Relaxed crystal structures

Zr2Cd3In3 (Pmmm), relaxed in r2SCAN:
{"group": "Pmmm", "cell": {"a": 4.4, "b": 4.473, "c": 8.692}, "sites": [["Zr", "2q", 0, 0, 0.2541], ["Cd", "1e", 0, 0.5, 0], ["Cd", "2t", 0.5, 0.5, 0.2434], ["In", "1b", 0.5, 0, 0], ["In", "1d", 0.5, 0, 0.5], ["In", "1g", 0, 0.5, 0.5]]}

Zr2TiRh3 (P4/mmm), relaxed in r2SCAN:
{"group": "P4/mmm", "cell": {"a": 3.077, "c": 10.513}, "sites": [["Ti", "1a", 0, 0, 0], ["Zr", "2g", 0, 0, 0.3264], ["Rh", "2h", 0.5, 0.5, 0.1428], ["Rh", "1d", 0.5, 0.5, 0.5]]}

YZrGa (P63/mmc), relaxed in r2SCAN:
{"group": "P6_3/mmc", "cell": {"a": 5.069, "c": 6.173}, "sites": [["Zr", "2a", 0, 0, 0], ["Ga", "2c", "1/3", "2/3", 0.25], ["Y", "2d", "1/3", "2/3", 0.75]]}
